Relaxed surfaces of Ni5Pd4 (Immm)

Miller indices refer to the conventional cell with roughly a = 2.6 Å, b = 7.8 Å, c = 11.1 Å. A slab's termination, or an adsorbate's site, needn't be the most stable one. Unless it was free, the lattice is the bulk crystal's, which may come from another functional.

A (011) slab (10 Ni and 8 Pd atoms, net moment 12.1 μB), relaxed in r2SCAN:
18
Lattice="2.6746 0 0 1.3373 6.7645 0 0 0 24.8144" pbc="T T F"
Pd 1.337 3.694 7.121
Pd 2.675 6.121 7.168
Ni 2.675 1.524 7.306
Ni 2.675 0.032 9.232
Ni 2.675 4.452 9.182
Ni 1.337 2.293 9.253
Pd 1.337 5.131 11.249
Pd 1.337 0.791 11.275
Ni 2.675 2.978 11.303
Ni 1.337 3.75 13.512
Pd 2.675 5.937 13.54
Pd 2.675 1.597 13.566
Ni 1.337 2.277 15.633
Ni 2.675 4.436 15.562
Ni 1.337 6.696 15.582
Ni 1.337 5.204 17.509
Pd 1.337 0.607 17.646
Pd 2.675 3.035 17.693

A (103) slab (25 Ni and 20 Pd atoms, net moment 29.9 μB), relaxed in r2SCAN:
45
Lattice="7.8214 0 0 -3.9107 6.8235 0 0 0 23.0927" pbc="T T F"
Pd 3.911 3.976 7.118
Pd 2.503 1.578 7.173
Pd 5.319 1.578 7.173
Pd 0 6.014 7.21
Ni -1.247 3.84 7.341
Ni 1.247 3.84 7.341
Ni -2.626 6.19 7.313
Ni 2.626 6.19 7.313
Ni 0 1.595 7.411
Pd 3.911 5.51 9.345
Pd 3.911 0.772 9.419
Ni 1.304 0.908 9.381
Ni 6.517 0.908 9.381
Pd 2.521 3.146 9.383
Pd 5.301 3.146 9.383
Ni -1.253 5.394 9.391
Ni 1.253 5.394 9.391
Ni 0 3.152 9.458
Ni 2.636 0.135 11.546
Ni 5.185 0.135 11.546
Pd 0 0.29 11.472
Ni -1.274 2.477 11.547
Ni 1.274 2.477 11.547
Pd -2.5 4.718 11.546
Ni 0 4.718 11.546
Pd 2.5 4.718 11.546
Pd 3.911 2.322 11.621
Ni 0 6.284 13.634
Ni 2.606 1.704 13.712
Ni 5.215 1.704 13.712
Pd 0 1.841 13.674
Pd 3.911 3.926 13.747
Ni -1.253 4.041 13.701
Ni 1.253 4.041 13.701
Pd -2.521 6.289 13.71
Pd 2.521 6.289 13.71
Ni 3.911 1.017 15.681
Ni 2.626 3.245 15.78
Ni 5.196 3.245 15.78
Ni -1.247 5.595 15.752
Ni 1.247 5.595 15.752
Pd 1.408 1.034 15.92
Pd 6.414 1.034 15.92
Pd 0 3.421 15.883
Pd 3.911 5.459 15.975

A (112) slab (25 Ni and 20 Pd atoms, net moment 29.6 μB), relaxed in r2SCAN:
45
Lattice="6.8954 0 0 2.9782 7.279 0 0 0 25.128" pbc="T T F"
Pd 6.035 3.161 7.225
Pd 7.175 5.723 7.178
Ni 5.13 0.841 7.407
Ni 1.492 3.634 8.129
Ni 2.546 6.177 8.131
Ni 7.415 1.327 8.198
Pd 3.888 4.05 8.648
Pd 4.954 6.622 8.58
Ni 2.952 1.727 8.767
Ni 5.473 2.146 9.526
Pd 6.488 4.473 9.532
Pd 7.507 7.011 9.512
Ni 0.071 0.124 10.285
Ni 2.03 4.892 10.299
Ni 7.92 2.544 10.355
Pd 2.452 0.585 10.998
Ni 3.47 2.954 10.994
Pd 4.401 5.311 11.032
Pd 5.098 1.01 11.763
Ni 6.017 3.364 11.824
Pd 7.024 5.706 11.848
Ni 0.573 1.398 12.566
Ni 1.556 3.786 12.564
Ni 2.54 6.173 12.562
Pd 2.984 1.866 13.28
Ni 3.991 4.208 13.304
Pd 4.91 6.562 13.365
Pd 5.607 2.26 14.096
Ni 6.538 4.618 14.134
Pd 7.556 6.987 14.13
Ni 6.958 0.169 14.843
Ni 7.978 2.68 14.829
Ni 2.088 5.027 14.773
Pd 2.501 0.561 15.616
Pd 3.52 3.099 15.596
Ni 4.535 5.425 15.602
Ni 7.056 5.845 16.361
Pd 5.054 0.95 16.548
Pd 6.12 3.522 16.48
Ni 2.593 6.245 16.93
Ni 7.462 1.394 16.997
Ni 1.62 3.938 16.999
Ni 4.878 6.731 17.721
Pd 3.973 4.41 17.903
Pd 2.833 1.849 17.95

A (130) slab (30 Ni and 24 Pd atoms, net moment 35.3 μB), relaxed in r2SCAN:
54
Lattice="7.8647 0 0 0.1176 7.8638 0 0 0 23.7466" pbc="T T F"
Pd 1.201 1.183 7.082
Pd 4.06 1.156 7.156
Pd 1.216 4.043 7.156
Pd 4.036 3.976 7.194
Ni 6.515 1.153 7.331
Ni 1.25 6.497 7.331
Ni 6.531 4.035 7.377
Ni 4.133 6.47 7.377
Ni 6.562 6.464 7.443
Pd 2.629 2.59 9.044
Pd 7.759 2.636 9.047
Pd 2.751 7.719 9.047
Ni 5.168 2.594 9.059
Ni 2.671 5.129 9.059
Ni 5.211 5.134 9.126
Ni 7.863 5.155 9.117
Ni 5.272 7.785 9.117
Pd 7.888 7.771 9.071
Ni 3.824 1.28 10.942
Ni 1.337 3.805 10.942
Ni 3.869 3.812 10.921
Ni 6.462 3.84 10.903
Ni 3.937 6.404 10.903
Pd 6.501 6.404 10.892
Pd 1.294 1.275 11.018
Pd 6.371 1.334 10.957
Pd 1.429 6.35 10.957
Pd 5.12 5.044 12.729
Ni 2.545 2.507 12.825
Ni 5.077 2.514 12.805
Ni 7.817 2.478 12.844
Ni 2.59 5.038 12.805
Pd 7.908 4.985 12.79
Ni 2.595 7.779 12.844
Pd 5.103 7.832 12.79
Pd 7.896 7.778 12.854
Ni 1.202 1.185 14.621
Ni 6.416 1.163 14.629
Ni 1.259 6.398 14.629
Ni 3.743 1.19 14.688
Ni 1.245 3.725 14.688
Pd 3.785 3.729 14.703
Pd 6.52 3.683 14.699
Pd 6.508 6.411 14.676
Pd 3.78 6.464 14.699
Ni 7.835 7.718 16.304
Ni 7.748 2.283 16.37
Ni 7.763 5.166 16.415
Ni 2.399 7.713 16.37
Ni 5.281 7.685 16.415
Pd 2.378 2.342 16.553
Pd 5.197 2.276 16.59
Pd 2.354 5.163 16.59
Pd 5.213 5.135 16.665

A (114) slab (30 Ni and 24 Pd atoms, net moment 35.8 μB), relaxed in r2SCAN:
54
Lattice="7.8647 0 0 -2.5248 7.8711 0 0 0 24.8057" pbc="T T F"
Pd 0.128 3.409 7.14
Pd 5.201 3.423 7.197
Ni 2.706 3.349 7.383
Ni 6.681 1.389 7.823
Ni 1.357 1.389 7.948
Ni 3.966 1.38 7.864
Pd 2.88 7.087 8.224
Pd 0.09 7.132 8.288
Ni 5.425 7.135 8.426
Pd 1.487 4.844 8.957
Ni 4.068 4.83 9.024
Pd -1.276 4.883 8.972
Ni 0.137 2.748 9.607
Ni 5.315 2.749 9.634
Ni 2.729 2.737 9.723
Ni 1.441 0.537 10.235
Pd 3.988 0.584 10.216
Pd 6.728 0.559 10.173
Pd 2.853 6.133 10.85
Pd 0.082 6.168 10.908
Ni 5.41 6.159 10.864
Ni 1.518 4.043 11.478
Ni 4.089 4.045 11.504
Ni -1.199 4.052 11.47
Pd 0.246 1.915 12.002
Ni 2.783 1.895 12.083
Pd 5.34 1.954 12.075
Ni -1.097 7.53 12.723
Pd 4.211 7.472 12.731
Pd 1.441 7.51 12.804
Ni 0.168 5.383 13.328
Ni 2.885 5.374 13.335
Ni 5.461 5.38 13.302
Pd 1.604 3.258 13.898
Ni 4.141 3.266 13.941
Pd 6.698 3.293 13.956
Pd 0.222 0.97 14.59
Ni 2.77 1.017 14.57
Pd 5.347 0.995 14.632
Ni -1.043 6.688 15.082
Ni 1.549 6.678 15.199
Ni 4.236 6.677 15.172
Pd 2.962 4.542 15.834
Pd 0.199 4.582 15.849
Ni 5.483 4.596 15.782
Ni 4.126 2.291 16.379
Pd 1.596 2.293 16.518
Pd 6.67 2.339 16.582
Ni 0.245 0.175 16.942
Ni 2.854 0.165 16.857
Ni 5.395 0.166 16.983
Ni -1.02 6.077 17.422
Pd 4.349 6.003 17.608
Pd 1.558 6.017 17.666

A (121) slab (25 Ni and 20 Pd atoms, net moment 29.2 μB), relaxed in r2SCAN with the first 15 atoms held:
45
Lattice="6.8954 0 0 1.422 7.7351 0 0 0 24.4351" pbc="T T F"
Ni 5.4 0.431 10.748
Ni 5.858 2.965 10.775
Ni 6.316 5.5 10.801
Pd 3.021 0.958 11.47
Ni 3.439 3.464 11.505
Pd 3.913 5.982 11.547
Pd 0.389 1.431 12.167
Ni 0.863 3.949 12.208
Pd 1.281 6.456 12.244
Ni 4.882 1.913 12.913
Ni 5.339 4.448 12.939
Ni 5.797 6.982 12.965
Pd 2.502 2.44 13.634
Ni 2.92 4.947 13.67
Pd 3.394 7.464 13.712
Pd 4.986 2.981 7.205
Pd 5.599 5.723 7.168
Ni 4.586 0.524 7.384
Pd 2.851 6.246 7.792
Pd 2.312 3.453 7.868
Ni 1.919 1.028 8.027
Ni 6.421 1.529 8.674
Ni 6.838 4.006 8.661
Ni 7.363 6.702 8.651
Ni 3.959 2.022 9.335
Pd 4.424 4.509 9.341
Pd 4.949 7.18 9.314
Pd 1.811 4.98 10.049
Pd 2.335 7.673 10.018
Ni 1.391 2.494 10.058
Pd 6.271 0.214 14.39
Pd 6.775 2.902 14.361
Ni 7.271 5.405 14.377
Ni 3.892 0.769 15.04
Ni 4.871 5.865 14.988
Ni 4.384 3.377 15.057
Ni 2.359 6.401 15.791
Pd 1.915 3.928 15.872
Pd 1.405 1.21 15.959
Ni 6.694 6.848 16.382
Pd 5.729 1.624 16.617
Pd 6.236 4.4 16.552
Ni 3.868 4.943 16.947
Ni 4.419 7.316 16.92
Ni 3.387 2.2 16.975

A (001) slab (10 Ni and 8 Pd atoms, net moment 11.6 μB), relaxed in r2SCAN with the first 6 atoms held:
18
Lattice="2.6746 0 0 0 7.8214 0 0 0 23.5222" pbc="T T F"
Ni 0 0 10.863
Pd 0 2.515 10.863
Pd 0 5.306 10.863
Ni 1.337 1.272 12.659
Ni 1.337 6.55 12.659
Pd 1.337 3.911 12.838
Pd 0 0 7.248
Ni 0 2.537 7.321
Ni 0 5.285 7.321
Pd 1.337 3.911 8.899
Ni 1.337 1.24 9.046
Ni 1.337 6.582 9.046
Pd 0 0 14.44
Ni 0 2.578 14.542
Ni 0 5.243 14.542
Ni 1.337 3.911 16.129
Pd 1.337 1.432 16.392
Pd 1.337 6.389 16.392

A (101) slab (20 Ni and 16 Pd atoms, net moment 23.8 μB), relaxed in r2SCAN:
36
Lattice="6.8954 0 0 -2.4595 6.4418 0 0 0 23.8316" pbc="T T F"
Pd 3.549 2.304 7.16
Ni 1.878 0.248 7.412
Ni 4.874 4.599 7.412
Pd 0.886 2.425 7.956
Pd 2.486 4.749 7.956
Ni 6.385 0.351 8.203
Ni 3.97 0.486 8.902
Ni 5.398 2.559 8.902
Pd -0.053 4.785 8.851
Pd 3.003 2.68 9.734
Ni 1.406 0.603 9.761
Ni 4.374 4.913 9.761
Pd 0.375 2.786 10.619
Pd 1.967 5.098 10.619
Ni 5.849 0.721 10.659
Ni 3.424 0.848 11.488
Ni 4.865 2.94 11.488
Pd -0.66 5.203 11.468
Ni 0.878 0.938 12.344
Ni 3.873 5.287 12.344
Pd 2.502 3.025 12.364
Ni 5.348 1.065 13.172
Pd -0.125 3.13 13.212
Pd 1.467 5.442 13.212
Ni 2.896 1.183 14.071
Ni 4.364 3.315 14.071
Pd -1.161 5.548 14.097
Ni 0.331 1.3 14.93
Ni 3.339 5.669 14.93
Pd 1.895 3.443 14.981
Ni 4.812 1.435 15.629
Pd -0.644 3.479 15.875
Pd 0.956 5.803 15.875
Ni 2.423 1.538 16.42
Ni 3.864 3.629 16.42
Pd -1.707 5.923 16.671

A (121) slab (25 Ni and 20 Pd atoms, net moment 29 μB), relaxed in r2SCAN:
45
Lattice="6.8954 0 0 1.422 7.7351 0 0 0 24.4845" pbc="T T F"
Pd 2.291 3.458 7.235
Pd 2.752 6.271 7.151
Ni 1.8 1.059 7.411
Ni 6.851 3.937 8.101
Ni 7.342 6.741 8.09
Ni 6.342 1.533 8.156
Pd 4.462 4.496 8.529
Pd 4.965 7.224 8.482
Ni 3.974 2.026 8.637
Ni 1.405 2.495 9.426
Pd 1.835 4.978 9.392
Pd 2.333 7.664 9.392
Ni 5.351 0.417 10.097
Ni 5.812 2.991 10.114
Ni 6.304 5.497 10.072
Pd 3.022 0.96 10.758
Ni 3.461 3.482 10.773
Pd 3.952 5.974 10.804
Pd 0.369 1.438 11.506
Ni 0.842 3.942 11.527
Pd 1.276 6.426 11.577
Ni 4.874 1.919 12.223
Ni 5.339 4.448 12.242
Ni 5.804 6.977 12.261
Pd 2.507 2.469 12.908
Ni 2.94 4.954 12.958
Pd 3.414 7.458 12.979
Pd 6.234 0.201 13.726
Pd 6.726 2.922 13.681
Ni 7.217 5.414 13.711
Ni 3.906 0.744 14.387
Ni 4.374 3.399 14.412
Ni 4.867 5.905 14.371
Pd 1.45 1.232 15.093
Pd 1.948 3.917 15.092
Ni 2.378 6.401 15.059
Ni 6.704 6.87 15.847
Pd 5.713 1.672 16.002
Pd 6.217 4.399 15.955
Ni 4.336 7.362 16.328
Ni 3.336 2.154 16.395
Ni 3.827 4.959 16.383
Ni 0.561 0.102 17.073
Pd 1.492 5.438 17.25
Pd 1.031 2.625 17.333

A (105) slab (35 Ni and 28 Pd atoms, net moment 41.2 μB), relaxed in r2SCAN with the first 21 atoms held:
63
Lattice="7.8214 0 0 -3.9107 8.6704 0 0 0 25.6643" pbc="T T F"
Pd 0 5.994 11.042
Ni -2.639 5.881 11.179
Ni 2.639 5.881 11.179
Pd -1.396 3.706 11.714
Pd 1.396 3.706 11.714
Ni 3.911 3.706 11.714
Ni 2.639 1.531 12.248
Ni 5.182 1.531 12.248
Pd 0 1.417 12.385
Pd 0 8.057 12.745
Ni -2.639 7.944 12.882
Ni 2.639 7.944 12.882
Pd -1.396 5.769 13.416
Pd 1.396 5.769 13.416
Ni 3.911 5.769 13.416
Ni 2.639 3.593 13.951
Ni 5.182 3.593 13.951
Pd 0 3.48 14.088
Pd 3.911 1.449 14.447
Ni 1.272 1.336 14.585
Ni 6.55 1.336 14.585
Pd 3.911 3.864 7.27
Ni -1.361 3.949 7.381
Ni 1.361 3.949 7.381
Pd 0 1.828 7.61
Ni 2.676 1.786 7.871
Ni 5.145 1.786 7.871
Pd -2.497 8.231 8.26
Pd 2.497 8.231 8.26
Ni 0 8.282 8.468
Ni -1.282 6.087 8.839
Ni 1.282 6.087 8.839
Pd 3.911 5.994 8.884
Pd 0 3.939 9.391
Ni 2.665 3.855 9.494
Ni 5.156 3.855 9.494
Pd 1.389 1.636 10.011
Pd 6.433 1.636 10.011
Ni 3.911 1.657 10.083
Ni -1.304 8.129 10.55
Ni 1.304 8.129 10.55
Pd 3.911 8.014 10.658
Pd -1.389 7.843 15.125
Pd 1.389 7.843 15.125
Ni 3.911 7.83 15.062
Ni 2.661 5.655 15.643
Ni 5.161 5.655 15.643
Pd 0 5.554 15.744
Ni -1.323 3.365 16.223
Ni 1.323 3.365 16.223
Pd 3.911 3.499 16.173
Ni 0 1.189 16.745
Pd 2.508 1.2 16.905
Pd 5.314 1.2 16.905
Ni -2.664 7.692 17.279
Ni 2.664 7.692 17.279
Pd 0 7.607 17.525
Ni -1.327 5.478 17.852
Ni 1.327 5.478 17.852
Pd 3.911 5.62 17.901
Ni 0 3.421 18.218
Pd 2.48 3.368 18.494
Pd 5.341 3.368 18.494
